Relaxed structures from a DFT study of interstitial H near the interface of amorphous Al2O3 on amorphous SiO2

They can include metastable forms and reference structures, such as a clean host or a free molecule. Learned potentials proposed many of the starting structures, and made any amorphous part.

A periodic cell (Al52HO148Si35, charge +1), relaxed in r2SCAN:
236
Lattice="11 0 0 0 11 0 0 0 24.3453" pbc="T T T"
Al 2.509 2.918 0.131
Si 7.179 7.367 0.116
Al 5.249 0.907 0.156
O 4.219 8.677 0.229
Al 6.159 3.704 0.302
O 3.064 6.121 0.29
O 1.048 1.97 0.36
Si 8.935 5.133 0.351
H 5.545 5.894 0.398
O 4.106 2.179 0.504
O 2.576 10.414 0.631
Al 1.032 0.247 0.813
Al 10.506 2.805 0.844
O 7.705 4.263 1.033
O 6.01 6.575 1.042
O 9.312 1.626 1.133
Al 9.855 7.738 1.212
O 8.066 8.278 1.174
O 9.504 6.023 1.62
O 1.912 8.05 1.579
O 5.189 0.165 1.757
O 2.614 3.641 1.771
Al 4.173 9.697 1.795
Al 2.369 6.346 1.875
O 5.522 3.911 1.952
Al 4.133 2.935 2.244
O 10.897 3.52 2.408
O 0.69 10.847 2.522
Al 8.527 1.266 2.592
O 10.527 8.515 2.577
O 5.645 8.559 2.652
Al 7.374 9.098 2.735
Al 5.367 6.781 2.801
O 7.515 10.827 2.764
Al 7.128 4.123 2.928
O 1.168 5.545 2.869
Al 1.301 9.158 2.87
Al 10.298 5.14 2.96
O 7.111 2.261 3.124
Al 1.494 3.687 3.195
O 3.65 6.479 3.158
O 3.119 9.783 3.206
Al 5.939 0.875 3.298
O 8.726 4.404 3.643
O 4.422 1.97 3.669
O 6.309 5.643 3.796
Al 0.357 0.843 3.942
O 1.659 2 3.908
O 9.644 1.338 3.953
O 8.291 8.329 3.995
O 10.167 6.251 4.299
Al 10.182 7.976 4.299
O 2.778 4.081 4.388
O 0.985 8.507 4.494
Al 3.847 10.267 4.73
O 5.547 10.776 4.66
Al 3.006 5.771 4.77
Al 3.143 2.336 5.005
Al 9.12 5.173 5.319
Al 9.422 2.361 5.394
O 10.866 3.345 5.379
O 0.26 10.86 5.454
O 2.981 0.524 5.613
O 3.538 8.78 5.646
Al 6.195 5.933 5.687
Al 7.863 8.198 5.74
O 4.395 5.708 5.783
O 7.961 6.367 5.923
O 8.367 3.626 6.018
Al 1.847 8.305 5.983
O 7.97 10.026 6.047
O 1.974 6.564 6.128
O 6.073 7.732 6.067
O 9.803 8.341 6.115
Al 6.502 0.004 6.218
Al 9.685 10.408 6.42
Al 1.587 0.129 6.609
O 6.543 1.653 6.557
O 9.499 1.219 6.711
O 3.515 2.966 6.67
O 10.267 5.48 6.708
Al 4.721 8.485 6.905
Al 10.976 3.936 7.008
O 6.093 4.58 6.951
Al 7.101 3.154 7.117
Al 4.339 4.549 7.246
O 5.603 9.962 7.248
O 1.665 9.492 7.361
Al 9.809 6.895 7.626
O 1.259 1.454 7.691
O 1.544 4.228 7.668
Al 1.846 5.934 7.878
Al 2.513 2.803 8.246
O 10.109 10.467 8.163
Al 10.499 1.306 8.323
O 10.116 3.105 8.344
O 3.568 5.882 8.31
O 0.452 6.968 8.445
O 8.743 8.115 8.484
O 3.985 8.748 8.529
O 8.7 5.692 8.731
O 7.347 3.292 8.92
O 4.249 3.613 8.95
Al 2.418 9.382 9.024
Al 5.693 9.611 8.999
Al 8.919 9.706 9.212
Al 8.97 4.038 9.325
O 7.309 10.396 9.301
Al 7.73 6.996 9.395
O 6.208 7.916 9.601
O 5.04 0.127 9.701
Al 5.827 3.644 9.816
O 1.919 2.722 9.93
O 2.415 10.864 9.961
Al 3.724 5.335 10.116
O 1.759 5.454 10.11
O 10.823 1.032 10.16
Al 0.674 6.878 10.231
O 1.888 8.205 10.305
O 5.617 5.289 10.371
Al 6.657 0.654 10.498
Al 1.567 1.237 10.817
O 9.505 9.869 10.82
O 8.285 1.236 10.897
O 9.783 4.152 10.867
O 5.905 2.409 11.09
O 7.77 6.744 11.125
O 3.998 6.86 11.117
Al 4.019 10.838 11.106
Si 9.638 0.417 11.188
Al 5.854 6.97 11.215
O 10.304 7.256 11.152
Al 1.505 3.959 11.251
Si 2.931 7.982 11.618
O 3.311 4.155 11.66
O 3.697 9.32 11.854
O 5.804 10.925 11.928
O 3.059 0.965 12.079
Si 9.049 7.077 12.13
O 0.93 2.373 12.188
O 7.591 3.985 12.201
Si 9.174 4.29 12.367
Si 6.432 2.971 12.583
O 0.894 4.988 12.554
O 10.174 0.621 12.699
O 1.993 7.394 12.774
O 6.015 7.778 12.771
O 9.258 5.753 13.028
O 8.588 8.259 13.123
Si 10.772 2.005 13.308
O 5.306 3.883 13.307
Si 3.699 4.032 13.259
O 9.725 3.201 13.396
Si 6.095 0.254 13.489
O 6.857 1.702 13.494
Si 1.631 5.992 13.55
Si 3.235 1.108 13.713
Si 7.092 8.424 13.776
O 3.111 2.697 13.993
O 3.058 5.312 14.022
O 6.903 10.027 14.107
O 4.657 0.506 14.18
O 2.143 0.224 14.497
O 0.672 6.402 14.763
O 0.136 1.728 14.851
O 7.058 7.723 15.234
Si 1.045 0.639 15.616
Si 10.986 6.518 16.201
O 0.244 10.372 16.178
O 9.802 5.433 16.441
O 10.351 7.989 16.454
Si 6.87 7.843 16.823
O 1.773 1.333 16.86
O 5.395 7.29 17.204
O 1.143 6.275 17.294
Si 10.695 9.33 17.284
O 7.101 9.421 17.277
O 8.188 1.19 17.644
O 7.794 6.734 17.557
Si 8.836 5.526 17.746
O 1.674 3.742 17.78
O 3.223 8.33 17.945
O 8.184 4.022 17.956
O 9.447 9.96 18.083
Si 7.966 10.577 18.07
Si 1.821 2.204 18.191
Si 1.857 5.256 18.298
O 3.422 5.689 18.295
Si 4.237 7.105 18.28
O 0.721 8.965 18.473
Si 8.009 2.536 18.602
O 3.248 1.953 18.918
O 9.74 6.06 18.992
Si 2.208 8.936 19.039
O 6.514 2.283 19.228
O 0.702 1.678 19.276
O 2.619 10.435 19.402
O 7.232 10.741 19.527
O 1.121 5.307 19.758
O 4.789 7.242 19.823
O 9.029 2.502 19.898
Si 3.288 0.755 20.006
Si 6.317 0.94 20.13
O 4.808 0.448 20.329
Si 10.666 5.812 20.291
O 2.368 7.975 20.349
Si 0.75 1.405 20.888
Si 3.753 7.496 21.047
O 9.749 4.786 21.144
O 2.332 1.202 21.272
Si 9.577 3.217 21.254
O 10.935 6.981 21.346
O 10.875 0.163 21.429
O 6.713 1.31 21.631
O 0.053 2.658 21.636
O 4.313 8.738 21.936
O 3.637 6.216 22.028
O 9.84 9.034 22.322
O 8.522 2.937 22.474
Si 0.004 7.927 22.638
Si 10.082 10.569 22.721
Si 7.709 1.594 22.82
O 1.521 8.449 22.901
O 8.661 0.324 23.01
O 2.736 3.971 23.161
Si 5.121 9.12 23.245
O 6.493 8.26 23.346
Si 3.62 5.292 23.352
O 5.37 10.678 23.352
O 5.198 4.864 23.742
O 8.097 6.219 23.794
O 6.637 2.025 24.079
O 10.578 7.322 24.075
O 10.907 10.533 24.097
O 10.098 4.189 24.196
Al 2.383 8.74 24.339

A periodic cell (Al52HO148Si35, charge +1), relaxed in r2SCAN:
236
Lattice="11 0 0 0 11 0 0 0 24.3453" pbc="T T T"
Al 5.254 0.939 0.141
Al 2.473 2.939 0.127
Si 7.084 7.324 0.135
O 4.193 8.731 0.229
Al 6.191 3.768 0.251
O 1.015 1.991 0.355
Si 8.928 5.148 0.353
O 3.458 6.07 0.409
O 4.041 2.147 0.469
O 2.542 10.461 0.64
H 4.961 6.401 0.666
Al 0.99 0.278 0.826
Al 10.485 2.827 0.847
O 9.315 1.626 1.141
O 7.721 4.269 1.053
O 5.889 6.596 1.092
Al 9.81 7.753 1.188
O 7.997 8.246 1.177
O 1.934 8.028 1.531
O 9.493 6.044 1.615
O 5.182 0.201 1.754
O 2.616 3.642 1.776
Al 4.166 9.736 1.796
O 5.524 3.889 1.898
Al 2.442 6.341 1.868
Al 4.138 2.909 2.189
O 10.885 3.53 2.413
O 10.523 8.509 2.548
O 0.668 10.842 2.526
Al 8.522 1.274 2.598
O 5.624 8.601 2.699
Al 7.361 9.111 2.736
O 1.172 5.56 2.79
Al 1.296 9.145 2.84
O 7.508 10.837 2.763
Al 7.121 4.123 2.913
Al 10.302 5.161 2.94
Al 5.367 6.829 2.903
O 7.113 2.272 3.141
Al 1.49 3.701 3.182
O 3.646 6.516 3.216
O 3.101 9.793 3.195
Al 5.931 0.899 3.302
O 8.72 4.43 3.634
O 4.413 2.002 3.659
O 6.302 5.634 3.815
Al 0.355 0.848 3.943
O 1.655 2.007 3.891
O 9.639 1.339 3.957
O 8.289 8.325 3.981
O 10.191 6.251 4.298
Al 10.183 7.978 4.282
O 2.722 4.11 4.418
O 0.984 8.505 4.472
Al 3.834 10.281 4.721
O 5.532 10.8 4.66
Al 3 5.785 4.808
Al 3.129 2.358 4.996
Al 9.124 5.173 5.309
Al 9.416 2.358 5.4
O 10.862 3.332 5.388
O 0.257 10.863 5.454
O 2.97 0.538 5.603
O 3.531 8.792 5.635
Al 6.203 5.924 5.707
Al 7.865 8.202 5.731
O 4.399 5.706 5.803
O 7.969 6.372 5.927
O 8.36 3.629 6.009
O 6.068 7.732 6.042
Al 1.835 8.32 5.973
O 7.965 10.029 6.034
O 1.973 6.583 6.149
O 9.803 8.35 6.1
Al 6.498 0.008 6.215
Al 9.682 10.405 6.416
Al 1.583 0.138 6.607
O 6.541 1.653 6.568
O 9.489 1.215 6.716
O 3.513 2.97 6.669
O 10.266 5.477 6.704
Al 4.718 8.487 6.891
Al 10.977 3.935 7.009
O 6.097 4.581 6.971
Al 7.106 3.153 7.122
O 5.606 9.956 7.242
Al 4.34 4.545 7.259
O 1.662 9.501 7.356
Al 9.802 6.886 7.625
O 1.254 1.459 7.692
O 1.543 4.233 7.67
Al 1.843 5.938 7.897
Al 2.51 2.805 8.245
O 10.106 10.463 8.16
Al 10.494 1.304 8.323
O 10.113 3.105 8.345
O 3.566 5.877 8.322
O 0.44 6.968 8.451
O 8.736 8.114 8.475
O 3.98 8.747 8.517
O 8.699 5.69 8.734
O 7.35 3.289 8.925
O 4.249 3.604 8.952
Al 2.417 9.385 9.017
Al 5.69 9.606 8.993
Al 8.917 9.702 9.208
Al 8.971 4.037 9.329
O 7.306 10.39 9.299
Al 7.727 6.995 9.395
O 6.203 7.912 9.597
O 5.037 0.121 9.697
Al 5.827 3.643 9.816
O 1.913 2.725 9.929
O 2.413 10.867 9.957
Al 3.721 5.333 10.123
O 1.75 5.459 10.11
O 10.819 1.03 10.158
Al 0.666 6.885 10.235
O 1.885 8.208 10.299
O 5.614 5.286 10.375
Al 6.654 0.65 10.495
Al 1.563 1.238 10.815
O 9.502 9.865 10.817
O 8.281 1.232 10.895
O 9.788 4.154 10.869
O 5.901 2.406 11.088
O 7.766 6.747 11.126
O 3.994 6.862 11.117
Al 4.015 10.84 11.104
Si 9.634 0.413 11.186
Al 1.494 3.961 11.25
Al 5.85 6.969 11.214
O 10.299 7.26 11.159
Si 2.927 7.984 11.613
O 3.303 4.158 11.658
O 3.693 9.322 11.851
O 5.798 10.927 11.927
O 3.054 0.966 12.076
Si 9.042 7.078 12.134
O 0.924 2.374 12.186
O 7.589 3.983 12.191
Si 9.17 4.29 12.367
Si 6.428 2.972 12.578
O 0.889 4.989 12.556
O 10.17 0.618 12.697
O 1.986 7.395 12.766
O 6.008 7.782 12.768
O 9.25 5.752 13.03
O 8.58 8.258 13.129
Si 10.766 2.004 13.306
O 5.303 3.886 13.3
Si 3.695 4.035 13.257
O 9.717 3.199 13.394
Si 6.09 0.258 13.487
O 6.853 1.705 13.493
Si 1.628 5.996 13.548
Si 3.231 1.112 13.711
Si 7.081 8.427 13.777
O 3.107 2.702 13.99
O 3.057 5.317 14.018
O 6.898 10.03 14.105
O 4.652 0.51 14.177
O 2.139 0.23 14.499
O 0.13 1.731 14.849
O 0.672 6.411 14.762
O 7.035 7.729 15.235
Si 1.04 0.645 15.616
Si 10.986 6.525 16.2
O 0.241 10.377 16.176
O 9.802 5.437 16.433
O 10.347 7.995 16.454
Si 6.863 7.852 16.826
O 1.763 1.341 16.861
O 5.392 7.307 17.228
O 1.144 6.285 17.292
Si 10.691 9.336 17.284
O 7.101 9.43 17.275
O 7.79 6.737 17.546
O 8.188 1.197 17.644
Si 8.833 5.53 17.735
O 1.695 3.757 17.772
O 8.182 4.027 17.948
O 3.228 8.362 17.968
O 9.445 9.967 18.084
Si 7.965 10.586 18.072
Si 1.826 2.218 18.188
Si 1.858 5.27 18.299
O 3.418 5.716 18.312
Si 4.235 7.13 18.304
O 0.718 8.974 18.472
Si 8.006 2.544 18.6
O 3.255 1.954 18.906
O 9.736 6.069 18.977
Si 2.198 8.953 19.055
O 6.511 2.29 19.224
O 0.708 1.71 19.281
O 2.592 10.452 19.442
O 7.231 10.75 19.527
O 1.11 5.308 19.754
O 9.025 2.513 19.898
O 4.78 7.264 19.851
Si 3.288 0.773 20.012
Si 6.316 0.95 20.131
O 4.807 0.453 20.327
Si 10.656 5.821 20.28
O 2.35 7.98 20.357
Si 0.759 1.443 20.893
O 9.731 4.805 21.137
Si 3.736 7.521 21.067
O 2.345 1.255 21.277
Si 9.567 3.236 21.253
O 10.921 6.999 21.325
O 10.903 0.192 21.441
O 6.711 1.32 21.631
O 0.046 2.689 21.636
O 4.271 8.792 21.938
O 3.625 6.265 22.075
O 9.838 9.064 22.287
O 8.514 2.957 22.475
Si 10.977 7.939 22.619
Si 10.085 10.59 22.713
Si 7.702 1.613 22.822
O 1.5 8.437 22.91
O 8.67 0.351 23.002
O 2.624 4.086 23.229
Si 5.104 9.144 23.24
Si 3.728 5.245 23.326
O 6.424 8.21 23.345
O 5.409 10.688 23.361
O 5.244 4.657 23.473
O 8.03 6.201 23.817
O 10.511 7.331 24.042
O 6.648 2.039 24.089
O 10.898 10.523 24.099
O 10.091 4.21 24.193
Al 2.355 8.823 24.323

A periodic cell (Al52HO148Si35, charge +1), relaxed in r2SCAN:
236
Lattice="11 0 0 0 11 0 0 0 24.3453" pbc="T T T"
Al 5.36 1.081 0.104
Al 2.478 2.949 0.116
O 3.763 9.024 0.131
O 0.951 2.143 0.339
Si 6.965 7.459 0.287
Si 8.746 5.184 0.395
O 4.073 2.241 0.509
O 2.799 6.184 0.487
Al 5.883 4.849 0.645
O 2.292 10.921 0.697
Al 10.478 2.929 0.892
H 2.099 7.556 0.937
Al 0.546 0.521 0.984
O 7.538 4.38 1.177
O 5.944 6.566 1.241
Al 9.8 7.745 1.161
O 8.021 8.308 1.242
O 1.61 8.377 1.236
O 9.762 1.371 1.319
Al 3.681 10.199 1.529
O 9.477 6.035 1.605
O 5.118 0.233 1.702
O 2.607 3.756 1.798
O 5.354 4.109 2.145
Al 2.493 5.522 2.076
Al 4.104 2.925 2.209
O 10.803 3.576 2.48
Al 8.554 1.216 2.59
O 10.475 8.433 2.58
O 0.52 10.768 2.608
O 7.5 10.819 2.737
Al 1.206 9.107 2.837
Al 7.36 9.074 2.843
O 7.111 2.252 3.033
Al 7.061 4.117 3.026
Al 10.208 5.206 2.994
Al 5.338 6.778 2.98
O 5.751 8.455 3.011
O 3.024 9.787 3.11
Al 5.928 0.848 3.228
O 1.103 5.477 3.156
O 3.605 6.33 3.245
O 4.389 1.967 3.643
O 8.68 4.385 3.733
Al 1.098 3.61 3.777
Al 0.29 0.728 4.032
O 9.603 1.332 4.016
O 1.58 1.897 4.003
O 6.323 5.623 3.957
O 8.351 8.432 4.115
O 10.037 6.303 4.323
Al 10.147 8.015 4.341
O 0.965 8.479 4.485
O 2.66 4.007 4.558
Al 3.856 10.194 4.623
O 5.536 10.805 4.636
Al 2.947 5.721 4.877
Al 3.178 2.263 5.032
O 10.908 3.427 5.288
Al 9.405 2.402 5.401
Al 9.059 5.242 5.374
O 0.25 10.787 5.527
O 3.005 0.448 5.58
O 3.523 8.755 5.606
O 4.374 5.662 5.84
Al 6.172 5.956 5.783
Al 7.848 8.237 5.829
Al 1.827 8.292 5.985
O 8.453 3.674 6.131
O 7.946 6.418 6.053
O 7.96 10.059 6.141
Al 6.478 0.036 6.195
O 1.96 6.566 6.204
O 6.052 7.751 6.158
O 9.824 8.358 6.195
O 6.629 1.692 6.482
Al 9.682 10.416 6.487
Al 1.628 0.096 6.619
O 9.584 1.268 6.713
O 3.579 2.88 6.709
O 10.291 5.512 6.702
Al 4.688 8.545 6.909
Al 10.997 3.977 7
O 6.109 4.579 7.01
Al 7.13 3.167 7.153
O 5.56 10.032 7.248
Al 4.349 4.513 7.285
O 1.68 9.47 7.379
O 1.589 4.214 7.626
Al 9.825 6.93 7.634
O 1.294 1.438 7.684
Al 1.86 5.92 7.972
Al 2.54 2.774 8.248
O 10.098 10.509 8.216
Al 10.541 1.328 8.344
O 10.172 3.138 8.349
O 3.594 5.861 8.348
O 0.445 6.968 8.482
O 8.762 8.136 8.528
O 3.988 8.768 8.545
O 8.717 5.701 8.739
O 7.381 3.279 8.948
O 4.275 3.592 8.977
Al 2.418 9.384 9.045
Al 5.7 9.633 8.998
Al 9 4.055 9.329
Al 8.926 9.721 9.264
O 7.314 10.404 9.327
Al 7.738 7.003 9.399
O 6.214 7.926 9.591
O 5.054 0.152 9.708
Al 5.854 3.646 9.837
O 1.924 2.732 9.922
O 2.418 10.878 9.962
Al 3.751 5.327 10.133
O 1.754 5.458 10.07
O 10.838 1.061 10.184
Al 0.663 6.887 10.263
O 1.888 8.208 10.32
O 5.636 5.292 10.382
Al 6.669 0.664 10.523
Al 1.583 1.255 10.829
O 8.296 1.25 10.926
O 9.795 4.169 10.877
O 9.522 9.895 10.865
O 5.916 2.413 11.11
O 7.771 6.757 11.13
O 3.998 6.863 11.113
Al 4.031 10.857 11.105
Si 9.655 0.445 11.22
Al 1.507 3.977 11.238
Al 5.855 6.985 11.197
O 10.301 7.289 11.183
Si 2.946 7.994 11.621
O 3.312 4.171 11.657
O 3.71 9.336 11.837
O 5.808 10.937 11.944
O 3.072 0.989 12.069
Si 9.038 7.097 12.146
O 0.949 2.416 12.188
O 7.596 3.99 12.21
Si 9.174 4.312 12.373
O 0.903 5.047 12.51
Si 6.439 2.978 12.602
O 10.205 0.661 12.725
O 5.988 7.817 12.731
O 2.02 7.427 12.793
O 9.252 5.771 13.037
O 8.559 8.267 13.143
Si 10.799 2.054 13.318
O 5.308 3.897 13.309
Si 3.701 4.044 13.26
O 9.739 3.235 13.404
Si 6.092 0.26 13.507
O 6.856 1.709 13.518
Si 1.637 6.019 13.542
Si 3.237 1.122 13.705
Si 7.05 8.423 13.77
O 3.115 2.71 13.991
O 3.053 5.32 14.019
O 6.882 10.023 14.127
O 4.649 0.516 14.187
O 2.125 0.233 14.452
O 0.667 6.422 14.743
O 0.191 1.818 14.857
O 6.943 7.654 15.185
Si 1.05 0.666 15.587
O 0.172 10.425 16.076
Si 10.966 6.529 16.176
O 9.783 5.432 16.365
O 10.355 8.009 16.434
O 1.824 1.292 16.841
Si 6.83 7.805 16.782
O 7.093 9.394 17.13
Si 10.675 9.387 17.213
O 1.108 6.276 17.278
O 5.39 7.27 17.283
O 7.793 6.715 17.486
O 8.101 1.18 17.561
O 1.655 3.733 17.733
Si 8.799 5.477 17.661
O 8.11 3.988 17.843
O 3.209 8.328 17.928
O 9.408 9.981 18.005
Si 7.909 10.556 17.952
Si 1.87 2.203 18.151
O 3.398 5.67 18.241
Si 1.838 5.247 18.261
Si 4.193 7.092 18.315
O 0.754 9.152 18.38
Si 8.018 2.516 18.546
O 3.308 2.009 18.876
O 9.701 5.952 18.924
Si 2.222 9.036 18.985
O 0.766 1.66 19.237
O 6.633 2.256 19.381
O 2.764 10.496 19.357
O 7.12 10.638 19.368
O 9.172 2.526 19.713
O 1.117 5.32 19.727
O 4.639 7.19 19.892
Si 3.368 0.835 19.994
Si 6.411 0.848 20.174
Si 10.636 5.783 20.222
O 2.263 8.095 20.306
O 4.86 0.593 20.445
Si 0.81 1.394 20.842
O 9.812 4.744 21.131
Si 3.593 7.583 21.078
O 2.392 1.28 21.244
Si 9.569 3.178 21.151
O 10.78 7.034 21.206
O 0.081 0.043 21.354
O 7.039 0.824 21.638
O 10.997 2.551 21.614
O 4.271 8.816 21.883
O 3.281 6.402 22.131
O 8.396 2.932 22.24
O 9.727 9.098 22.287
Si 10.856 7.922 22.528
Si 10.224 10.572 22.64
O 1.356 8.498 22.749
Si 7.822 1.54 22.819
O 9.079 0.571 23.128
O 2.425 4.136 23.25
Si 4.863 9.295 23.277
O 5.078 10.861 23.302
Si 3.336 5.448 23.424
O 4.873 4.959 23.65
O 6.205 8.43 23.642
O 7.832 6.268 23.895
O 10.392 7.308 23.957
O 0.152 10.405 24.014
O 6.905 1.789 24.128
Al 1.839 9.432 24.101
O 9.797 4.135 24.209

A periodic cell (Al52HO148Si35, net moment 1 μB), relaxed in r2SCAN:
236
Lattice="11 0 0 0 11 0 0 0 24.3453" pbc="T T T"
Al 5.341 1.004 0.145
Al 2.379 8.416 0.053
Al 2.49 2.917 0.153
O 2.865 6.347 0.207
Si 7.118 7.422 0.254
O 1.039 1.956 0.381
Si 8.89 5.158 0.42
O 4.186 8.704 0.366
O 4.064 2.168 0.521
Al 5.988 4.82 0.591
O 2.382 10.298 0.61
Al 0.878 0.217 0.769
Al 10.508 2.811 0.856
O 7.64 4.352 1.146
O 9.43 1.54 1.186
O 6.059 6.548 1.184
Al 9.84 7.767 1.241
O 8.081 8.316 1.255
Al 3.834 10.004 1.629
O 9.534 6.044 1.657
O 1.855 8.002 1.704
O 5.128 0.196 1.751
O 2.626 3.713 1.779
Al 2.372 6.319 1.943
O 5.426 4.116 2.086
Al 4.159 2.957 2.193
O 10.906 3.545 2.412
O 0.612 10.863 2.516
Al 8.497 1.273 2.578
O 10.505 8.533 2.614
Al 7.398 9.099 2.839
O 7.485 10.842 2.793
Al 5.421 6.782 2.923
Al 1.248 9.189 2.89
Al 7.121 4.116 3.008
Al 10.307 5.151 3.003
O 1.175 5.542 2.96
O 5.783 8.474 2.953
O 7.074 2.278 3.11
Al 1.504 3.689 3.209
O 3.676 6.44 3.191
O 3.058 9.868 3.196
Al 5.916 0.868 3.273
O 4.407 1.999 3.644
O 8.748 4.387 3.699
Al 0.312 0.875 3.929
O 1.648 1.998 3.903
O 6.357 5.621 3.935
O 9.592 1.361 3.976
O 8.369 8.388 4.097
O 10.154 6.27 4.339
Al 10.182 7.998 4.344
O 2.751 4.074 4.447
O 0.968 8.548 4.528
Al 3.854 10.28 4.703
O 5.537 10.834 4.691
Al 3.017 5.761 4.79
Al 3.147 2.341 5.002
Al 9.401 2.378 5.418
O 10.866 3.325 5.418
Al 9.119 5.193 5.358
O 0.237 10.898 5.463
O 2.984 0.534 5.613
O 3.546 8.799 5.636
O 4.396 5.712 5.829
Al 6.21 5.945 5.768
Al 7.873 8.221 5.811
O 7.991 6.394 6.021
Al 1.857 8.327 5.988
O 8.364 3.651 6.07
O 1.98 6.587 6.14
O 7.962 10.046 6.118
Al 6.49 0.035 6.237
O 6.091 7.735 6.17
O 9.827 8.352 6.192
Al 9.684 10.431 6.45
Al 1.583 0.153 6.597
O 6.542 1.675 6.618
O 9.486 1.239 6.748
O 3.522 2.962 6.697
O 10.286 5.483 6.741
Al 4.714 8.52 6.914
Al 10.979 3.933 7.033
O 6.092 4.602 7.035
Al 7.102 3.173 7.167
Al 4.33 4.554 7.276
O 5.583 9.999 7.27
O 1.671 9.517 7.364
Al 9.803 6.918 7.624
O 1.259 1.46 7.712
O 1.548 4.238 7.691
Al 1.834 5.951 7.866
O 10.11 10.484 8.195
Al 10.498 1.318 8.344
Al 2.512 2.808 8.26
O 3.544 5.888 8.344
O 10.124 3.116 8.383
O 0.451 6.98 8.465
O 8.741 8.127 8.523
O 3.978 8.759 8.544
O 8.703 5.703 8.765
O 7.354 3.301 8.97
O 4.243 3.624 8.986
Al 2.409 9.395 9.028
Al 5.691 9.623 9.013
Al 8.916 9.72 9.235
O 7.305 10.408 9.329
Al 8.976 4.054 9.353
Al 7.726 7.005 9.419
O 6.204 7.932 9.636
O 5.036 0.134 9.726
Al 5.823 3.661 9.843
O 1.914 2.733 9.948
O 2.409 10.87 9.982
Al 3.709 5.345 10.138
O 10.817 1.042 10.188
O 1.743 5.464 10.163
Al 0.666 6.89 10.244
O 1.88 8.221 10.32
O 5.609 5.302 10.404
Al 6.652 0.663 10.522
Al 1.563 1.248 10.829
O 9.5 9.878 10.847
O 8.277 1.242 10.936
O 9.78 4.163 10.9
O 5.898 2.42 11.118
O 3.989 6.876 11.138
Al 4.01 10.841 11.122
Si 9.633 0.425 11.216
O 7.766 6.756 11.153
Al 5.846 6.983 11.238
O 10.306 7.264 11.187
Al 1.497 3.968 11.275
Si 2.918 7.992 11.634
O 3.305 4.163 11.688
O 3.678 9.333 11.888
O 5.798 10.93 11.952
O 3.068 0.99 12.083
O 0.926 2.379 12.205
O 7.582 3.997 12.233
Si 9.044 7.087 12.156
Si 9.165 4.301 12.395
Si 6.423 2.981 12.609
O 0.887 4.972 12.6
O 10.171 0.629 12.728
O 1.98 7.393 12.785
O 6.007 7.783 12.802
O 9.25 5.763 13.057
O 8.579 8.265 13.155
Si 10.769 2.019 13.326
O 5.298 3.891 13.337
Si 3.69 4.042 13.285
O 9.713 3.206 13.418
Si 6.085 0.261 13.511
O 6.845 1.71 13.521
Si 1.623 5.997 13.573
Si 3.229 1.119 13.717
Si 7.082 8.43 13.809
O 3.103 2.705 14.015
O 3.055 5.325 14.049
O 6.893 10.035 14.133
O 4.644 0.513 14.198
O 2.121 0.225 14.466
O 0.66 6.418 14.779
O 0.145 1.762 14.867
O 7.042 7.739 15.271
Si 1.049 0.652 15.606
O 0.223 10.395 16.148
Si 10.967 6.539 16.213
O 10.325 8.012 16.44
O 9.787 5.451 16.458
O 1.82 1.324 16.832
Si 6.859 7.856 16.865
O 1.126 6.307 17.305
O 5.389 7.298 17.25
O 7.073 9.434 17.318
Si 10.672 9.359 17.26
O 8.144 1.204 17.619
O 7.791 6.748 17.588
O 1.7 3.762 17.678
Si 8.833 5.536 17.776
O 3.198 8.34 17.928
O 8.184 4.031 17.974
Si 1.859 2.237 18.141
O 9.431 9.991 18.056
Si 7.95 10.604 18.087
Si 1.851 5.255 18.269
O 3.41 5.703 18.287
Si 4.208 7.125 18.304
O 0.706 9.007 18.435
Si 7.999 2.536 18.607
O 3.29 2.019 18.872
O 9.747 6.073 19.011
Si 2.193 9.007 18.997
O 0.735 1.736 19.223
O 6.511 2.299 19.243
O 2.615 10.521 19.267
O 7.276 10.78 19.565
O 1.112 5.236 19.722
Si 3.32 0.795 19.936
O 9.042 2.439 19.871
O 4.708 7.28 19.857
O 4.823 0.413 20.243
Si 6.325 0.963 20.165
Si 10.671 5.741 20.299
O 2.319 8.118 20.349
Si 0.787 1.399 20.827
H 6.66 4.91 20.849
O 9.728 4.707 21.1
Si 3.648 7.53 21.069
O 2.373 1.228 21.206
O 10.959 0.103 21.295
Si 9.571 3.138 21.251
O 10.993 6.84 21.404
O 0.062 2.605 21.615
O 6.624 1.35 21.675
O 3.357 6.202 21.928
O 4.285 8.639 22.058
O 9.904 8.974 22.148
O 8.553 2.846 22.468
Si 0.008 7.879 22.626
Si 10.098 10.515 22.555
O 8.668 0.234 22.748
Si 7.706 1.52 22.845
O 1.517 8.374 22.928
O 2.477 4.073 23.257
Si 3.415 5.371 23.311
Si 5.043 9.155 23.354
O 5.117 10.727 23.379
O 6.458 8.369 23.511
O 4.947 4.916 23.609
O 7.998 6.238 23.886
O 10.833 10.519 23.977
O 10.495 7.364 24.072
O 6.869 1.738 24.206
O 10.005 4.181 24.233
